Relaxed structures from a DFT study of CHC adsorbed on Ru(0001) precovered with 11.8 F per nm²

They can include metastable forms and reference structures, such as a clean host or a free molecule. Learned potentials proposed many of the starting structures, and made any amorphous part.

A slab (C2F12HRu64), relaxed in rev-vdW-DF2 with the first 32 atoms held:
79
Lattice="10.8425 0 0 -5.4212 9.3898 0 0 0 22.5" pbc="T T F"
Ru 0 1.565 6
Ru 2.711 1.565 6
Ru 5.421 1.565 6
Ru 8.132 1.565 6
Ru -1.355 3.912 6
Ru 1.355 3.912 6
Ru 4.066 3.912 6
Ru 6.777 3.912 6
Ru -2.711 6.26 6
Ru 0 6.26 6
Ru 2.711 6.26 6
Ru 5.421 6.26 6
Ru -4.066 8.607 6
Ru -1.355 8.607 6
Ru 1.355 8.607 6
Ru 4.066 8.607 6
Ru 1.355 0.783 8.138
Ru 4.066 0.783 8.138
Ru 6.777 0.783 8.138
Ru 9.487 0.783 8.138
Ru 0 3.13 8.138
Ru 2.711 3.13 8.138
Ru 5.421 3.13 8.138
Ru 8.132 3.13 8.138
Ru -1.355 5.477 8.138
Ru 1.355 5.477 8.138
Ru 4.066 5.477 8.138
Ru 6.777 5.477 8.138
Ru -2.711 7.825 8.138
Ru 0 7.825 8.138
Ru 2.711 7.825 8.138
Ru 5.421 7.825 8.138
Ru 1.352 3.91 10.246
Ru 0 1.57 10.29
Ru 2.722 1.58 10.304
Ru 5.415 1.572 10.295
Ru 8.138 1.564 10.29
Ru -1.353 3.905 10.293
Ru 4.076 3.904 10.301
Ru 6.786 3.917 10.258
Ru -2.705 6.248 10.274
Ru 5.416 6.239 10.3
Ru 0 6.261 10.271
Ru 2.719 6.251 10.272
Ru -4.067 8.601 10.28
Ru -1.346 8.61 10.258
Ru 1.364 8.606 10.282
Ru 4.065 8.602 10.287
Ru 1.37 0.739 12.315
Ru 6.782 0.741 12.31
Ru 9.508 0.753 12.34
Ru 8.111 3.142 12.329
Ru -1.351 5.497 12.323
Ru 1.316 5.49 12.305
Ru -2.676 7.828 12.291
Ru -0.011 7.821 12.316
Ru 5.461 7.795 12.332
Ru 4.063 0.773 12.373
Ru 5.537 3.049 12.421
Ru 0.054 3.124 12.365
Ru 2.61 3.076 12.424
Ru 6.808 5.523 12.374
Ru 4.043 5.554 12.433
Ru 2.736 7.772 12.373
C 4.118 3.984 13.583
F -0.002 0.003 13.917
F -1.314 2.447 13.886
F -2.676 4.777 13.923
F -1.253 7.001 13.922
F 2.671 9.345 13.906
F 0.009 9.377 13.944
F 2.688 0.054 13.957
F 6.764 2.562 14.036
C 4.054 2.684 13.952
F 6.39 6.786 14.004
F 1.312 2.881 14.057
F 3.572 6.809 14.051
F 1.18 5.557 14.206
H 4.052 2.101 14.876

A slab (C2F12HRu64), relaxed in rev-vdW-DF2 with the first 32 atoms held:
79
Lattice="10.8425 0 0 -5.4212 9.3898 0 0 0 22.5" pbc="T T F"
Ru 0 1.565 6
Ru 2.711 1.565 6
Ru 5.421 1.565 6
Ru 8.132 1.565 6
Ru -1.355 3.912 6
Ru 1.355 3.912 6
Ru 4.066 3.912 6
Ru 6.777 3.912 6
Ru -2.711 6.26 6
Ru 0 6.26 6
Ru 2.711 6.26 6
Ru 5.421 6.26 6
Ru -4.066 8.607 6
Ru -1.355 8.607 6
Ru 1.355 8.607 6
Ru 4.066 8.607 6
Ru 1.355 0.783 8.138
Ru 4.066 0.783 8.138
Ru 6.777 0.783 8.138
Ru 9.487 0.783 8.138
Ru 0 3.13 8.138
Ru 2.711 3.13 8.138
Ru 5.421 3.13 8.138
Ru 8.132 3.13 8.138
Ru -1.355 5.477 8.138
Ru 1.355 5.477 8.138
Ru 4.066 5.477 8.138
Ru 6.777 5.477 8.138
Ru -2.711 7.825 8.138
Ru 0 7.825 8.138
Ru 2.711 7.825 8.138
Ru 5.421 7.825 8.138
Ru -0.003 1.55 10.276
Ru 2.715 1.563 10.266
Ru 5.413 1.563 10.259
Ru 8.146 1.558 10.275
Ru -1.346 3.917 10.263
Ru 1.366 3.922 10.255
Ru 4.077 3.934 10.274
Ru 6.779 3.921 10.293
Ru -2.698 6.256 10.257
Ru 0.016 6.26 10.284
Ru 2.723 6.262 10.253
Ru 5.44 6.251 10.31
Ru -4.072 8.598 10.286
Ru -1.349 8.611 10.267
Ru 1.36 8.613 10.274
Ru 4.087 8.606 10.275
Ru 1.4 0.794 12.326
Ru 6.756 0.817 12.291
Ru 2.743 3.105 12.279
Ru 8.207 3.081 12.29
Ru 0.064 3.15 12.307
Ru 1.461 5.44 12.335
Ru -1.389 5.458 12.33
Ru -2.707 7.831 12.325
Ru -0.013 7.907 12.326
Ru 2.672 7.851 12.311
Ru 4.083 0.763 12.357
Ru 5.452 3.103 12.359
Ru 4.006 5.409 12.429
Ru 6.912 5.377 12.424
Ru 5.41 7.938 12.447
Ru 9.522 0.77 12.454
C 5.503 6.349 13.579
F 0.033 6.241 13.771
F 8.882 1.992 13.991
F 6.37 2.155 13.987
F 3.718 2.332 13.953
F -2.57 4.989 14.025
F 2.665 5.132 14.037
C 5.442 5.066 13.984
F -0.325 9.172 13.977
F 4.769 9.054 14.069
F 1.577 0.889 14.203
F 0.275 3.372 14.185
F -2.639 7.762 14.217
F 2.441 7.869 14.198
H 5.426 4.483 14.908

A slab (C2F12HRu64), relaxed in rev-vdW-DF2 with the first 32 atoms held:
79
Lattice="10.8425 0 0 -5.4212 9.3898 0 0 0 22.5" pbc="T T F"
Ru 0 1.565 6
Ru 2.711 1.565 6
Ru 5.421 1.565 6
Ru 8.132 1.565 6
Ru -1.355 3.912 6
Ru 1.355 3.912 6
Ru 4.066 3.912 6
Ru 6.777 3.912 6
Ru -2.711 6.26 6
Ru 0 6.26 6
Ru 2.711 6.26 6
Ru 5.421 6.26 6
Ru -4.066 8.607 6
Ru -1.355 8.607 6
Ru 1.355 8.607 6
Ru 4.066 8.607 6
Ru 1.355 0.783 8.138
Ru 4.066 0.783 8.138
Ru 6.777 0.783 8.138
Ru 9.487 0.783 8.138
Ru 0 3.13 8.138
Ru 2.711 3.13 8.138
Ru 5.421 3.13 8.138
Ru 8.132 3.13 8.138
Ru -1.355 5.477 8.138
Ru 1.355 5.477 8.138
Ru 4.066 5.477 8.138
Ru 6.777 5.477 8.138
Ru -2.711 7.825 8.138
Ru 0 7.825 8.138
Ru 2.711 7.825 8.138
Ru 5.421 7.825 8.138
Ru -1.355 3.921 10.248
Ru 0.001 1.557 10.26
Ru 2.706 1.573 10.28
Ru 5.423 1.567 10.277
Ru 8.124 1.576 10.29
Ru 1.359 3.925 10.274
Ru 4.06 3.905 10.275
Ru 6.786 3.909 10.276
Ru -2.701 6.263 10.308
Ru -0.005 6.277 10.303
Ru 2.686 6.259 10.281
Ru 5.424 6.259 10.277
Ru -4.066 8.606 10.257
Ru -1.355 8.596 10.296
Ru 1.353 8.618 10.254
Ru 4.065 8.606 10.265
Ru 9.547 0.736 12.32
Ru 1.346 0.78 12.31
Ru 4.047 0.823 12.284
Ru 6.73 0.757 12.342
Ru 0.007 3.074 12.291
Ru 8.176 3.204 12.33
Ru 4.068 5.54 12.315
Ru 6.74 5.456 12.341
Ru 2.715 7.839 12.32
Ru 5.412 7.856 12.309
Ru 2.683 3.178 12.385
Ru 5.416 3.163 12.363
Ru -1.442 5.44 12.44
Ru -2.738 7.838 12.366
Ru -0.013 7.964 12.415
Ru 1.435 5.421 12.462
C 0.107 6.281 13.591
F 8.128 1.55 13.797
F 2.65 0.041 13.937
F 4.088 2.364 13.903
F 6.771 6.955 13.93
F 5.276 9.363 13.943
F 6.201 4.083 13.994
C -1.042 6.869 13.985
F 0.348 9.33 14.032
F -2.118 4.343 14.052
F 2.105 4.27 14.06
F -0.006 2.798 14.177
F 4.223 5.729 14.191
F 2.747 7.985 14.211
H -1.555 7.144 14.909

A slab (C2F12HRu64), relaxed in rev-vdW-DF2 with the first 32 atoms held:
79
Lattice="10.8425 0 0 -5.4212 9.3898 0 0 0 22.5" pbc="T T F"
Ru 0 1.565 6
Ru 2.711 1.565 6
Ru 5.421 1.565 6
Ru 8.132 1.565 6
Ru -1.355 3.912 6
Ru 1.355 3.912 6
Ru 4.066 3.912 6
Ru 6.777 3.912 6
Ru -2.711 6.26 6
Ru 0 6.26 6
Ru 2.711 6.26 6
Ru 5.421 6.26 6
Ru -4.066 8.607 6
Ru -1.355 8.607 6
Ru 1.355 8.607 6
Ru 4.066 8.607 6
Ru 1.355 0.783 8.138
Ru 4.066 0.783 8.138
Ru 6.777 0.783 8.138
Ru 9.487 0.783 8.138
Ru 0 3.13 8.138
Ru 2.711 3.13 8.138
Ru 5.421 3.13 8.138
Ru 8.132 3.13 8.138
Ru -1.355 5.477 8.138
Ru 1.355 5.477 8.138
Ru 4.066 5.477 8.138
Ru 6.777 5.477 8.138
Ru -2.711 7.825 8.138
Ru 0 7.825 8.138
Ru 2.711 7.825 8.138
Ru 5.421 7.825 8.138
Ru -1.341 3.917 10.244
Ru 0.008 1.568 10.299
Ru 2.716 1.568 10.302
Ru 5.435 1.572 10.297
Ru 8.14 1.562 10.271
Ru 1.354 3.897 10.302
Ru 4.069 3.91 10.275
Ru 6.781 3.915 10.268
Ru 5.428 6.243 10.285
Ru -2.709 6.258 10.291
Ru -0.004 6.263 10.286
Ru 2.703 6.257 10.269
Ru -4.065 8.606 10.29
Ru -1.358 8.609 10.302
Ru 1.352 8.607 10.278
Ru 4.071 8.612 10.279
Ru 1.353 0.76 12.349
Ru 4.097 0.767 12.335
Ru 2.762 3.148 12.347
Ru 8.164 3.077 12.313
Ru 1.384 5.484 12.331
Ru 4.045 5.514 12.324
Ru -2.731 7.802 12.34
Ru 0.018 7.807 12.328
Ru 2.708 7.82 12.298
Ru 5.402 7.792 12.316
Ru 6.796 0.76 12.367
Ru 9.46 0.771 12.362
Ru 5.356 3.084 12.432
Ru -0.082 3.176 12.402
Ru -1.309 5.439 12.374
Ru 6.782 5.56 12.428
C 6.802 4.025 13.618
F 2.742 0.05 13.914
F 10.803 0.066 13.916
F 1.241 2.4 13.873
F 2.572 4.728 13.936
F 4.142 6.924 13.948
F -1.351 6.952 13.911
F 1.331 7.05 13.92
F 5.461 0.159 13.963
F 8.176 0.224 13.996
F 6.842 6.912 14.013
F 4.147 2.654 14.056
C 7.029 2.788 14.061
F -0.733 4.301 14.074
H 6.95 2.17 14.954
